Relaxed structures from a DFT study of interstitial N in SiC (F-43m)

They can include metastable forms and reference structures, such as a clean host or a free molecule. Learned potentials proposed many of the starting structures, and made any amorphous part.

A periodic cell (C128NSi128, charge +1), relaxed in HSE06:
257
Lattice="-8.6979 8.6979 8.6979 8.6979 -8.6979 8.6979 8.6979 8.6979 -8.6979" pbc="T T T"
C 7.618 7.617 -7.613
Si 8.712 6.535 -6.528
Si 6.524 8.699 -6.523
Si 8.706 4.351 -4.351
Si 6.533 6.52 -4.358
Si 13.046 4.344 -4.344
Si 6.518 10.868 -4.348
C 7.617 3.27 -3.265
C 5.442 5.437 -3.269
C 9.791 5.436 -3.263
C 7.617 7.603 -3.265
C 5.444 9.757 -3.272
Si 4.352 2.194 -2.18
Si 8.707 2.187 -2.175
Si 10.876 4.35 -2.174
Si 6.528 4.354 -2.177
Si 4.351 6.518 -2.178
Si 8.704 6.52 -2.175
Si 6.529 8.679 -2.177
Si 4.354 10.817 -2.19
C 3.261 1.11 -1.087
C 7.623 1.112 -1.085
C 5.438 3.272 -1.088
C 9.792 3.266 -1.086
C 14.126 3.266 -1.087
C 3.261 5.436 -1.087
C 7.615 5.436 -1.087
C 5.439 7.601 -1.087
C 3.261 9.762 -1.087
C 7.621 9.762 -1.089
C 5.461 11.89 -1.091
C 3.261 13.514 -1.087
Si 4.357 0.053 0.015
Si 2.17 2.194 0.007
Si 6.529 2.193 0.002
Si 10.871 2.17 -0.002
Si 13.041 4.35 0
Si 4.35 4.354 0.003
Si 8.703 4.352 0
Si 2.171 6.518 0.004
Si 6.528 6.518 0.003
Si 4.352 8.677 0.007
Si 8.707 8.686 0.002
Si 2.168 10.817 0.016
Si 6.55 10.824 0.011
Si 0.017 13.048 -0.016
Si 4.424 12.816 0.147
C 1.147 14.15 1.048
C 1.081 1.112 1.1
C 5.444 1.115 1.098
C 9.78 1.08 1.083
C 14.136 1.086 1.085
C 3.26 3.272 1.095
C 7.616 3.27 1.089
C 11.958 3.257 1.087
C 1.079 5.437 1.096
C 5.44 5.436 1.093
C 9.79 5.437 1.089
C 3.261 7.6 1.095
C 7.617 7.603 1.091
C 1.078 9.757 1.099
C 5.441 9.761 1.1
C -1.067 11.964 1.08
C 3.271 -0.992 1.159
C 3.246 11.852 1.172
Si 4.335 -2.166 2.184
Si 6.518 0.004 2.174
Si 10.868 -0.024 2.153
Si 2.169 0.062 2.225
Si -0.009 2.192 2.185
Si 4.35 2.195 2.187
Si 8.693 2.169 2.167
Si 13.045 2.166 2.169
Si 10.872 4.344 2.17
Si 2.169 4.355 2.184
Si 6.529 4.352 2.18
Si -0.011 6.52 2.184
Si 4.352 6.517 2.184
Si 8.705 6.522 2.176
Si 2.171 8.676 2.188
Si 6.532 8.681 2.185
Si 4.355 10.805 2.232
Si 0.004 10.868 2.174
Si 2.188 13.037 2.187
Si -2.163 13.051 2.163
C 9.777 -1.098 3.25
C 11.963 1.046 3.228
C -1.068 14.135 3.247
C 3.261 -3.262 3.264
C 1.091 -1.075 3.266
C 5.431 -1.085 3.26
C 14.14 -1.098 3.252
C -1.09 1.09 3.264
C 3.264 1.125 3.292
C 7.608 1.084 3.26
C 9.786 3.249 3.255
C 1.078 3.273 3.275
C 5.441 3.272 3.271
C 14.13 3.259 3.264
C -1.108 5.437 3.277
C 3.261 5.436 3.272
C 7.621 5.436 3.269
C 11.958 5.436 3.26
C 1.08 7.6 3.272
C 5.443 7.6 3.274
C 3.257 9.744 3.296
C -1.086 9.788 3.26
C 7.612 9.782 3.264
C 5.433 11.947 3.269
C 1.09 11.957 3.26
Si 8.691 -4.346 4.345
Si 6.515 -2.176 4.348
Si 10.868 -2.181 4.34
Si 8.688 -0.017 4.339
Si 13.048 -0.022 4.336
Si 10.865 2.107 4.292
Si 6.522 2.172 4.348
Si 8.7 4.34 4.342
Si 13.031 4.339 4.337
Si -0.002 8.699 4.349
Si -2.167 10.89 4.339
Si 2.175 -2.17 4.353
Si -0.003 0.005 4.354
Si 4.346 0.008 4.354
Si 2.17 2.196 4.369
Si -0.013 4.353 4.361
Si 4.351 4.354 4.359
Si -2.191 6.535 4.354
Si 2.17 6.518 4.36
Si 6.534 6.52 4.36
Si 4.352 8.674 4.372
Si 2.175 10.864 4.355
Si 6.526 10.867 4.357
C 7.604 -5.428 5.435
C 11.96 -5.425 5.43
C 5.43 -3.261 5.435
C 9.78 -3.262 5.431
C 3.26 -1.083 5.436
C 7.603 -1.095 5.433
C 11.958 -1.098 5.429
C 1.082 1.094 5.44
C 5.437 1.088 5.439
C 9.779 1.063 5.424
C 11.974 3.154 5.353
C -1.109 3.266 5.444
C 3.262 3.273 5.449
C 7.617 3.255 5.437
C 1.077 5.436 5.445
C 5.445 5.436 5.444
C -1.096 7.617 5.439
C 7.629 7.607 5.444
C -3.257 9.81 5.424
C 1.084 9.784 5.439
C 5.439 9.778 5.441
C 3.261 11.955 5.437
C 9.82 5.421 5.451
C -3.323 5.452 5.476
C 3.26 7.598 5.451
Si 10.796 4.118 6.377
Si -4.304 6.752 6.424
Si 8.691 -6.505 6.522
Si 6.516 -4.346 6.524
Si 10.87 -4.343 6.521
Si 4.344 -2.174 6.524
Si 8.692 -2.18 6.521
Si 2.173 0.004 6.525
Si 6.513 -0.012 6.522
Si 10.867 -0.021 6.517
Si 8.669 2.126 6.513
Si -0.008 2.175 6.527
Si 4.35 2.178 6.526
Si -2.193 4.35 6.54
Si 6.531 4.347 6.525
Si 2.17 4.353 6.53
Si -0.01 6.525 6.526
Si 4.352 6.518 6.531
Si 8.717 6.524 6.538
Si -2.148 8.748 6.514
Si 2.171 8.694 6.527
Si 6.53 8.698 6.528
Si 4.349 10.868 6.526
C 7.597 -7.586 7.609
C 9.781 -5.426 7.612
C 3.261 -3.261 7.611
C 7.604 -3.262 7.611
C 1.093 -1.091 7.61
C 5.429 -1.091 7.612
C 9.781 -1.097 7.611
C 3.261 1.091 7.611
C 7.599 1.064 7.613
C 9.759 3.192 7.615
C 1.078 3.263 7.612
C 5.444 3.263 7.61
C -1.105 5.436 7.612
C 3.261 5.435 7.611
C 7.626 5.436 7.61
N -5.437 6.131 7.611
C 1.078 7.609 7.61
C 5.444 7.609 7.612
C -3.233 7.683 7.608
C 3.261 9.781 7.611
Si 8.67 -8.648 8.707
Si 6.513 -6.51 8.7
Si 8.692 -4.344 8.701
Si 2.178 -2.174 8.698
Si 6.516 -2.178 8.699
Si 4.349 0.004 8.697
Si 8.69 -0.019 8.701
Si 2.172 2.178 8.696
Si 6.53 2.175 8.695
Si -0.009 4.347 8.697
Si 4.352 4.353 8.692
Si -2.195 6.524 8.684
Si 2.17 6.518 8.691
Si 6.531 6.525 8.696
Si -0.008 8.698 8.694
Si 4.35 8.694 8.695
Si -6.57 6.751 8.798
C 7.603 -5.428 9.789
C 5.429 -3.262 9.787
C 3.261 -1.082 9.786
C 7.603 -1.095 9.789
C 1.084 1.088 9.783
C 5.44 1.094 9.782
C -1.095 3.255 9.785
C 3.26 3.273 9.773
C -3.299 5.421 9.771
C 1.077 5.436 9.778
C 5.445 5.436 9.777
C -1.108 7.607 9.778
C 3.262 7.598 9.771
Si 6.514 -4.347 10.875
Si 4.347 -2.17 10.869
Si 2.175 0.008 10.868
Si 6.525 0.005 10.868
Si -0.001 2.173 10.874
Si 4.352 2.196 10.853
Si -2.178 4.34 10.88
Si 2.171 4.354 10.863
Si -0.012 6.52 10.862
Si 4.352 6.518 10.862
C 3.258 1.125 11.93
C 5.444 3.273 11.947
C 1.09 -1.085 11.962
C 5.431 -1.075 11.956
C 1.081 3.272 11.951
C -1.1 5.436 11.953
C 3.261 5.436 11.95
Si 2.187 -2.166 13.038
Si 0.004 0.004 13.048
Si 4.353 0.063 12.997
Si 2.172 2.195 13.035
Si 4.352 4.355 13.038
C 3.25 -0.991 14.063
C 1.078 1.115 14.124
Si 2.164 0.053 15.207
C 1.057 -1.015 16.311

A periodic cell (C128NSi128, net moment 1 μB), relaxed in HSE06:
257
Lattice="-8.6979 8.6979 8.6979 8.6979 -8.6979 8.6979 8.6979 8.6979 -8.6979" pbc="T T T"
Si 6.522 8.7 -6.522
C 5.427 11.961 -5.422
Si 6.535 6.519 -4.361
Si 6.518 10.868 -4.344
C 7.622 3.274 -3.27
C 5.444 5.437 -3.27
C 9.793 5.436 -3.269
C 7.619 7.6 -3.267
C 5.445 9.754 -3.271
Si 4.353 2.191 -2.179
Si 8.714 2.194 -2.177
Si 13.045 2.175 -2.176
Si 6.531 4.354 -2.179
Si 10.878 4.352 -2.178
Si 4.352 6.518 -2.178
Si 8.707 6.518 -2.177
Si 6.533 8.678 -2.177
Si 4.358 10.825 -2.184
C 3.261 1.11 -1.087
C 7.636 1.125 -1.086
C 11.959 1.087 -1.087
C 5.441 3.273 -1.088
C 9.797 3.272 -1.087
C 14.121 3.272 -1.088
C 3.261 5.436 -1.087
C 7.619 5.436 -1.087
C 5.441 7.599 -1.087
C 7.637 9.746 -1.088
C 3.261 9.76 -1.087
C 5.499 11.856 -1.087
C 3.261 13.514 -1.087
Si 4.361 0.048 0.013
Si 8.694 0.005 -0.003
Si 13.047 0 -0.001
Si 2.169 2.191 0.005
Si 6.533 2.194 0.002
Si 10.873 2.175 0.001
Si 4.351 4.354 0.003
Si 8.707 4.354 0.003
Si 13.039 4.352 0.004
Si 2.17 6.518 0.004
Si 6.531 6.518 0.004
Si 4.353 8.68 0.005
Si 8.715 8.678 0.003
Si 2.163 10.825 0.01
Si 6.563 10.811 0.006
Si 4.427 12.828 0.079
C 1.142 14.155 1.032
C 16.309 -1.076 1.085
C 1.075 1.117 1.099
C 5.446 1.119 1.098
C 9.784 1.084 1.086
C 14.132 1.09 1.089
C 3.26 3.273 1.093
C 7.618 3.272 1.092
C 11.958 3.26 1.093
C 1.078 5.437 1.096
C 5.441 5.435 1.093
C 9.793 5.436 1.094
C 3.261 7.599 1.093
C 7.621 7.599 1.094
C 1.077 9.754 1.097
C 5.447 9.754 1.099
C -1.074 11.961 1.08
C 3.261 -0.989 1.15
C 3.261 11.856 1.151
Si 6.519 0.005 2.171
Si 10.869 -0.02 2.157
Si 2.168 0.059 2.214
Si -0.011 2.193 2.185
Si 4.35 2.194 2.185
Si 8.696 2.172 2.173
Si 13.042 2.17 2.179
Si 10.873 4.345 2.182
Si 2.169 4.354 2.183
Si 6.531 4.353 2.183
Si -0.013 6.519 2.187
Si 4.352 6.518 2.183
Si 8.708 6.52 2.185
Si -2.174 8.7 2.174
Si 2.171 8.678 2.185
Si 6.533 8.679 2.185
Si 4.354 10.811 2.215
Si 0.004 10.868 2.17
Si 2.196 13.039 2.157
Si 0.018 15.231 2.156
C 11.96 1.048 3.235
C 1.094 11.961 3.248
C -1.068 14.137 3.242
C 1.089 -1.076 3.26
C 5.429 -1.087 3.251
C 9.778 -1.099 3.25
C 14.138 -1.098 3.253
C -1.091 1.091 3.265
C 3.262 1.125 3.288
C 7.608 1.084 3.26
C 9.786 3.25 3.262
C 1.078 3.274 3.274
C 5.44 3.272 3.27
C -1.108 5.439 3.282
C 3.261 5.436 3.271
C 7.622 5.434 3.274
C 11.958 5.436 3.272
C 1.081 7.6 3.271
C 5.442 7.599 3.273
C 3.26 9.746 3.289
C -1.085 9.788 3.259
C 7.612 9.782 3.264
C 5.434 11.948 3.261
Si 2.176 -2.172 4.341
Si 6.511 -2.178 4.339
Si 10.868 -2.18 4.341
Si -0.002 0.002 4.35
Si 4.345 0.005 4.346
Si 8.687 -0.019 4.339
Si 13.049 -0.02 4.339
Si 10.865 2.113 4.308
Si 6.521 2.172 4.348
Si 0 8.7 4.348
Si -2.165 10.891 4.339
Si 2.177 10.867 4.345
Si 4.346 13.043 4.342
Si 0.012 13.05 4.337
Si 2.171 2.194 4.366
Si 8.705 4.342 4.357
Si 13.024 4.341 4.367
Si -0.013 4.352 4.362
Si 4.351 4.354 4.359
Si -2.194 6.533 4.368
Si 2.17 6.518 4.359
Si 6.533 6.52 4.36
Si 4.351 8.678 4.367
Si 6.524 10.869 4.351
C 7.601 -5.426 5.432
C 11.96 -5.425 5.431
C 5.427 -3.262 5.43
C 9.778 -3.262 5.431
C 3.26 -1.086 5.431
C 7.598 -1.099 5.43
C 11.958 -1.099 5.431
C 1.085 1.09 5.438
C 5.433 1.084 5.436
C 9.773 1.056 5.425
C 7.61 3.25 5.438
C 11.959 3.158 5.372
C -1.102 3.263 5.444
C 3.261 3.272 5.449
C 1.079 5.436 5.445
C 5.442 5.436 5.445
C -1.09 7.622 5.439
C 3.26 7.6 5.449
C 7.621 7.611 5.443
C -3.251 9.815 5.425
C 1.088 9.788 5.435
C 5.436 9.782 5.438
C 3.262 11.958 5.431
C 9.813 5.42 5.465
C -3.318 5.457 5.492
Si 10.793 4.131 6.445
Si 8.687 -6.503 6.522
Si 6.513 -4.344 6.521
Si 10.869 -4.344 6.521
Si 4.341 -2.178 6.52
Si 8.689 -2.18 6.52
Si 2.175 0 6.522
Si 6.505 -0.02 6.521
Si 10.867 -0.018 6.519
Si 8.656 2.113 6.517
Si -0.005 2.17 6.527
Si 4.349 2.175 6.525
Si -2.193 4.341 6.546
Si 6.53 4.345 6.525
Si 2.17 4.352 6.53
Si -0.009 6.526 6.526
Si 4.351 6.52 6.531
Si 8.712 6.531 6.541
Si -4.304 6.748 6.478
Si 2.172 8.697 6.525
Si 6.526 8.703 6.527
Si -2.136 8.757 6.518
C 7.584 -7.573 7.61
C 9.779 -5.425 7.612
C 3.261 -3.262 7.611
C 7.601 -3.262 7.611
C 1.099 -1.098 7.61
C 5.422 -1.098 7.612
C 9.779 -1.099 7.61
C 7.583 1.048 7.612
C 3.261 1.087 7.611
C 9.72 3.158 7.611
C 1.081 3.26 7.612
C 5.441 3.26 7.61
C -1.098 5.436 7.612
C 3.261 5.436 7.611
C 7.62 5.436 7.61
N -5.437 6.195 7.611
C 1.081 7.612 7.61
C 5.441 7.612 7.612
C -3.2 7.709 7.611
Si 8.657 -8.639 8.704
Si 6.506 -6.504 8.701
Si 8.688 -4.344 8.703
Si 2.181 -2.178 8.701
Si 6.512 -2.18 8.701
Si 4.347 0 8.7
Si 8.687 -0.02 8.701
Si 2.172 2.175 8.697
Si 6.527 2.17 8.695
Si -0.008 4.345 8.696
Si 8.715 4.341 8.676
Si 4.351 4.352 8.691
Si -2.19 6.531 8.681
Si 2.17 6.52 8.691
Si 6.531 6.526 8.695
Si -6.57 6.748 8.744
C 7.598 -5.424 9.793
C 5.426 -3.262 9.793
C 3.262 -1.086 9.791
C 7.601 -1.098 9.791
C 1.088 1.084 9.786
C 5.437 1.09 9.784
C -1.089 3.25 9.784
C 3.26 3.272 9.773
C -3.292 5.42 9.756
C 1.08 5.436 9.777
C 5.443 5.436 9.776
C -1.099 7.611 9.779
C 3.262 7.6 9.772
Si 6.509 -4.346 10.885
Si 4.345 -2.172 10.881
Si 2.177 0.005 10.876
Si 0.001 2.172 10.874
Si 4.351 2.194 10.856
Si -2.183 4.342 10.865
Si 2.171 4.354 10.863
Si 6.535 4.352 10.859
Si -4.367 6.531 10.858
Si -0.011 6.52 10.861
Si 4.351 6.518 10.862
C 3.26 1.125 11.934
C 5.443 3.274 11.948
C -5.436 5.436 11.95
C -1.1 5.434 11.948
C 1.093 -1.087 11.971
C 5.432 -1.076 11.961
C 1.082 3.272 11.951
C 3.261 5.436 11.951
Si 4.354 0.059 13.007
Si 2.172 2.194 13.037
Si -0.009 4.353 13.039
Si 4.353 4.354 13.038
Si 2.191 -2.167 13.062
Si 0.003 0.005 13.051
C 3.261 -0.989 14.072
C 1.076 1.119 14.124
Si 2.161 0.048 15.209
C 1.024 -0.989 16.309

A periodic cell (C128NSi128, charge +2, net moment 1 μB), relaxed in DD-r2SCAN (15.3% exact exchange):
257
Lattice="-8.6886 8.6886 8.6886 8.6886 -8.6886 8.6886 8.6886 8.6886 -8.6886" pbc="T T T"
Si 8.681 6.531 -6.509
C 5.426 11.949 -5.421
Si 8.695 4.347 -4.346
Si 13.033 4.34 -4.339
Si 6.52 6.515 -4.348
Si 6.514 10.858 -4.342
C 7.609 3.266 -3.262
C 5.435 5.431 -3.263
C 9.779 5.43 -3.261
C 7.608 7.595 -3.261
C 5.437 9.752 -3.266
Si 4.349 2.193 -2.177
Si 8.701 2.187 -2.174
Si 13.031 2.171 -2.171
Si 6.522 4.35 -2.174
Si 10.864 4.346 -2.172
Si 4.346 6.511 -2.174
Si 8.694 6.513 -2.172
Si 6.524 8.67 -2.173
Si 4.353 10.804 -2.181
C 3.258 1.105 -1.086
C 7.619 1.11 -1.082
C 11.946 1.086 -1.086
C 5.434 3.266 -1.086
C 9.781 3.264 -1.085
C 14.111 3.264 -1.087
C 3.258 5.43 -1.086
C 7.607 5.43 -1.086
C 5.434 7.595 -1.086
C 3.258 9.755 -1.086
C 7.619 9.75 -1.09
C 5.473 11.877 -1.098
C 3.258 13.532 -1.086
Si 8.69 0.003 -0.002
Si 13.031 0.001 -0.001
Si 4.353 0.055 0.01
Si 2.166 2.193 0.006
Si 6.523 2.19 0.001
Si 10.861 2.171 -0.001
Si 4.345 4.35 0.002
Si 8.693 4.348 0
Si 13.028 4.346 0
Si 2.169 6.511 0.002
Si 6.521 6.511 0.002
Si 4.349 8.668 0.005
Si 8.702 8.673 0.003
Si 2.162 10.804 0.01
Si 6.56 10.806 0.013
Si 4.484 12.8 0.141
C 16.29 -1.078 1.085
C 3.266 -1.021 1.128
C 1.078 1.105 1.094
C 5.437 1.107 1.094
C 9.773 1.083 1.085
C 14.117 1.089 1.087
C 3.257 3.266 1.09
C 7.607 3.265 1.089
C 11.946 3.257 1.089
C 1.08 5.431 1.092
C 5.433 5.43 1.09
C 9.779 5.431 1.09
C 3.258 7.595 1.09
C 7.609 7.596 1.09
C 1.078 9.752 1.094
C 5.437 9.756 1.094
C -1.078 11.949 1.082
C 3.245 11.877 1.13
C 1.121 14.13 1.051
Si 4.335 -2.172 2.182
Si 6.514 0.003 2.171
Si 10.857 -0.015 2.159
Si 15.199 0.005 2.176
Si 2.161 0.054 2.215
Si -0.01 2.188 2.182
Si 4.345 2.19 2.18
Si 8.683 2.167 2.166
Si 13.03 2.17 2.17
Si 2.169 4.35 2.178
Si 6.517 4.346 2.174
Si 10.859 4.34 2.168
Si -0.005 6.515 2.177
Si 4.346 6.511 2.178
Si 8.694 6.514 2.174
Si 2.17 8.67 2.18
Si 6.525 8.672 2.182
Si 4.356 10.806 2.216
Si 0.001 10.858 2.171
Si 2.182 13.031 2.183
C 11.95 1.062 3.241
C 1.089 11.949 3.25
C -1.076 14.118 3.248
C 1.087 -1.078 3.259
C 5.425 -1.087 3.25
C 9.77 -1.093 3.251
C 14.121 -1.093 3.253
C -1.089 1.089 3.261
C 3.261 1.11 3.276
C 7.599 1.083 3.256
C 1.081 3.266 3.266
C 5.432 3.265 3.264
C 9.774 3.25 3.257
C -1.098 5.43 3.269
C 3.257 5.43 3.264
C 7.607 5.431 3.263
C 1.082 7.595 3.264
C 5.433 7.596 3.266
C -1.084 9.778 3.256
C 3.253 9.75 3.276
C 5.43 11.939 3.26
Si 8.686 -4.342 4.343
Si 13.035 -4.339 4.339
Si 2.171 -2.169 4.349
Si 6.51 -2.175 4.343
Si 10.858 -2.178 4.339
Si 4.341 0.003 4.347
Si 8.678 -0.016 4.335
Si 13.034 -0.019 4.337
Si 10.847 2.118 4.301
Si 6.509 2.167 4.34
Si 8.674 4.332 4.331
Si 13.021 4.342 4.334
Si -2.166 6.531 4.338
Si 0.005 8.693 4.341
Si -2.164 10.877 4.335
Si 2.174 10.858 4.347
Si -0.004 0.005 4.35
Si 2.169 2.187 4.358
Si -0.003 4.347 4.352
Si 4.343 4.348 4.35
Si 2.171 6.513 4.351
Si 6.517 6.514 4.351
Si 4.346 8.673 4.358
C 7.597 -5.424 5.428
C 11.947 -5.422 5.427
C 5.425 -3.258 5.427
C 9.771 -3.258 5.427
C 3.257 -1.085 5.428
C 7.595 -1.093 5.427
C 11.946 -1.094 5.427
C 1.085 1.089 5.431
C 5.428 1.083 5.43
C 9.767 1.067 5.423
C 11.959 3.189 5.387
C -1.096 3.26 5.435
C 3.258 3.264 5.438
C 7.6 3.25 5.431
C 1.082 5.43 5.436
C 5.433 5.431 5.435
C 9.792 5.418 5.448
C -1.086 7.61 5.432
C 3.256 7.596 5.438
C 7.61 7.601 5.435
C -3.252 9.794 5.423
C 1.086 9.777 5.43
C 5.43 9.772 5.432
C 3.258 11.945 5.428
C -3.295 5.442 5.466
Si 10.719 4.111 6.376
Si -4.218 6.757 6.389
Si 8.68 -6.498 6.516
Si 6.51 -4.341 6.517
Si 10.859 -4.339 6.515
Si 4.339 -2.174 6.517
Si 8.682 -2.178 6.515
Si 2.172 0.001 6.518
Si 6.502 -0.015 6.514
Si 10.855 -0.021 6.512
Si 8.644 2.118 6.504
Si 0.002 2.17 6.519
Si 4.342 2.171 6.518
Si -2.163 4.342 6.528
Si 2.172 4.346 6.521
Si 6.511 4.34 6.516
Si 0.004 6.52 6.517
Si 4.344 6.515 6.521
Si 8.679 6.517 6.525
Si -2.13 8.742 6.506
Si 2.172 8.689 6.518
Si 6.513 8.691 6.519
C 7.585 -7.578 7.599
C 9.77 -5.422 7.603
C 3.258 -3.258 7.603
C 7.596 -3.258 7.603
C 1.093 -1.092 7.602
C 5.422 -1.092 7.604
C 9.77 -1.094 7.603
C 3.258 1.086 7.603
C 7.584 1.062 7.607
C 9.73 3.189 7.615
C 1.083 3.257 7.603
C 5.432 3.257 7.602
C -1.089 5.43 7.603
C 3.257 5.43 7.603
C 7.604 5.43 7.602
N -5.431 6.101 7.603
C 1.083 7.604 7.602
C 5.432 7.604 7.603
C -3.218 7.668 7.611
Si 8.645 -8.635 8.699
Si 6.502 -6.501 8.691
Si 8.682 -4.339 8.691
Si 2.176 -2.174 8.689
Si 6.51 -2.176 8.689
Si 4.343 0.001 8.688
Si 8.68 -0.019 8.69
Si 2.173 2.171 8.688
Si 6.513 2.17 8.687
Si 0.004 4.34 8.69
Si 4.343 4.346 8.685
Si 8.678 4.342 8.678
Si -2.164 6.517 8.68
Si 2.171 6.515 8.685
Si 6.511 6.52 8.689
Si -6.644 6.757 8.816
C 7.594 -5.423 9.779
C 5.425 -3.258 9.778
C 3.258 -1.085 9.777
C 7.596 -1.093 9.778
C 1.087 1.083 9.775
C 5.43 1.089 9.774
C -1.085 3.25 9.775
C 3.257 3.264 9.768
C -3.277 5.418 9.757
C 1.082 5.431 9.77
C 5.433 5.43 9.77
C -1.095 7.601 9.771
C 3.259 7.596 9.767
Si 4.346 2.187 10.848
Si 6.509 -4.341 10.863
Si 4.344 -2.169 10.857
Si 2.174 0.003 10.859
Si 6.52 0.005 10.855
Si 0.006 2.167 10.865
Si -2.159 4.332 10.875
Si 2.172 4.348 10.855
Si 6.518 4.347 10.854
Si -0.002 6.514 10.855
Si 4.344 6.513 10.855
C 3.257 -3.259 11.95
C 5.428 -1.078 11.947
C -1.084 1.083 11.95
C 3.254 1.11 11.93
C 1.083 3.265 11.942
C 5.434 3.266 11.94
C -5.431 5.43 11.944
C -1.092 5.431 11.942
C 3.258 5.43 11.942
C 1.09 -1.087 11.955
Si 2.18 -2.172 13.024
Si 0.001 0.003 13.035
Si 4.354 0.054 12.991
Si -2.168 2.167 13.04
Si 2.17 2.19 13.026
C 3.249 -1.021 14.078
C 1.078 1.107 14.112
Si 2.162 0.055 15.195
C 1.044 -1.021 16.283
